Relaxed surfaces of SiC (P63mc)

Miller indices refer to the conventional cell with roughly a = 3.1 Å, c = 5.0 Å. A slab's termination, or an adsorbate's site, needn't be the most stable one. Unless it was free, the lattice is the bulk crystal's, which may come from another functional.

A (10-10) slab (6 C and 6 Si atoms), relaxed in RPBE:
12
Lattice="3.1076 0 0 0 5.0991 0 0 0 19.9995" pbc="T T F"
C 1.554 1.884 6.953
Si 1.554 0.148 7.124
Si 0 2.53 7.682
C 0 4.435 7.712
Si 0 0.041 9.577
C 0 1.95 9.563
Si 1.554 2.59 10.422
C 1.554 4.5 10.437
C 1.554 1.885 12.288
Si 1.554 5.08 12.318
Si 0 2.698 12.875
C 0 4.434 13.047

A (10-10) slab with H added as an adsorbate (12 C, 1 H and 12 Si atoms, net moment 1 μB), relaxed in RPBE with the first 12 atoms held:
25
Lattice="3.1076 5.0991 0 -3.1076 5.0991 0 0 0 19.9995" pbc="T T F"
C -1.554 6.983 5.703
C 1.554 6.983 5.703
Si -1.554 5.247 5.874
Si 1.554 5.247 5.874
Si 0 2.53 6.432
Si 0 7.629 6.432
C 0 4.435 6.462
C 0 9.534 6.462
Si 0 0.041 8.327
C 0 1.95 8.313
Si 0 5.14 8.327
C 0 7.049 8.313
Si -1.548 2.579 9.185
Si 1.548 2.579 9.185
C -1.543 4.494 9.192
C 1.543 4.494 9.192
Si -1.566 5.111 11.031
Si 1.566 5.111 11.031
C -1.567 7.015 11.022
C 1.567 7.015 11.022
Si 0 7.817 11.582
C 0 9.557 11.784
Si 0 2.582 11.912
C 0 4.482 11.877
H 0 4.867 12.913

A (10-10) slab with H added as an adsorbate (12 C, 1 H and 12 Si atoms, net moment 1 μB), relaxed in RPBE with the first 12 atoms held:
25
Lattice="3.1076 5.0991 0 -3.1076 5.0991 0 0 0 19.9995" pbc="T T F"
C -1.554 6.983 5.703
C 1.554 6.983 5.703
Si -1.554 5.247 5.874
Si 1.554 5.247 5.874
Si 0 2.53 6.432
Si 0 7.629 6.432
C 0 4.435 6.462
C 0 9.534 6.462
Si 0 0.041 8.327
C 0 1.95 8.313
Si 0 5.14 8.327
C 0 7.049 8.313
Si -1.549 2.576 9.19
Si 1.549 2.576 9.19
C -1.548 4.492 9.182
C 1.548 4.491 9.182
Si -1.576 5.114 11.037
Si 1.577 5.114 11.036
C -1.569 7.01 11.029
C 1.57 7.01 11.028
Si 0 7.802 11.595
C 0.001 4.421 11.698
C 0 9.542 11.789
Si 0 2.582 11.921
H 0 2.183 13.364
